Relaxed structures: Ta3NiS6

One point defect at a time was put into Ta3NiS6: Ni-on-Ta antisite (site 2 of 2); Ta interstitial. The perfect cell has 40 atoms. Its lattice was held, and the atoms relaxed.

A neutral Ni-on-Ta antisite (site 2 of 2) in Ta3NiS6 (P6322), 40-atom cell, spin-polarized, relaxed in r2SCAN:
40
Lattice="5.7697 0 0 -2.8849 4.9967 0 0 0 24.0248" pbc="T T T"
Ta 0 0 0.012
Ta 2.885 1.666 0.044
S 1.917 0.001 1.571
S 4.81 1.66 1.571
S 1.927 3.336 1.571
Ni 0 3.331 2.94
S 0.95 1.658 4.471
S -1.924 3.345 4.471
S 0.974 4.99 4.471
Ni 0 3.331 5.761
Ta 0 0 6.038
Ta 2.885 1.666 5.994
S 3.847 0.051 7.558
S 1.006 1.64 7.558
S 3.802 3.306 7.558
Ni 2.885 1.666 9.016
S -0.957 1.666 10.46
S 1.921 3.335 10.46
S -0.964 4.993 10.46
Ta 0 0 12.016
Ta 2.885 1.666 12.044
Ta 0 3.331 11.987
S 1.919 0 13.577
S -0.959 1.662 13.577
S 1.925 3.335 13.577
Ni 0 3.331 15.022
S 0.957 1.664 16.469
S -1.922 3.336 16.469
S 0.965 4.994 16.469
Ta 0 0 18.026
Ta 2.885 1.666 17.994
Ta 0 3.331 18.059
S 3.85 0.003 19.584
S 0.962 1.661 19.584
S 3.842 3.333 19.584
Ni 2.885 1.666 21.029
S 1.92 0.002 22.477
S 4.808 1.661 22.477
S 1.927 3.333 22.477
Ta 0 3.331 24.002

A neutral Ni-on-Ta antisite (site 2 of 2) in Ta3NiS6 (P6322), 40-atom cell, spin-polarized, relaxed in PBEsol:
40
Lattice="5.7025 0 0 -2.8512 4.9385 0 0 0 23.3643" pbc="T T T"
Ta 0 0 0.035
Ta 0 3.292 0.013
Ta 2.851 1.646 0.056
S 1.891 0.015 1.599
S 4.744 1.63 1.599
S 1.919 3.293 1.599
Ni 0 3.292 2.922
S 0.929 1.655 4.307
S -1.883 3.307 4.307
S 0.954 4.915 4.307
Ta 0 0 5.837
Ta 2.851 1.646 5.81
Ni 0 3.292 5.757
S 0.964 1.681 7.375
S -1.877 3.263 7.375
S 0.913 4.932 7.375
Ni 2.851 1.646 8.725
S -0.935 1.645 10.094
S 1.894 3.306 10.094
S -0.959 4.925 10.094
Ta 0 3.292 11.637
Ta 0 0 11.661
Ta 2.851 1.646 11.681
S 1.894 0.011 13.224
S 4.746 1.634 13.224
S 1.914 3.293 13.224
Ni 0 3.292 14.595
S 3.81 0.008 15.964
S 0.953 1.635 15.964
S 3.79 3.295 15.964
Ta 0 0 17.528
Ta 2.851 1.646 17.504
Ta 0 3.292 17.552
S 0.939 1.643 19.092
S -1.898 3.304 19.092
S 0.959 4.93 19.092
Ni 2.851 1.646 20.463
S -0.937 1.644 21.833
S 1.896 3.305 21.833
S -0.959 4.928 21.833
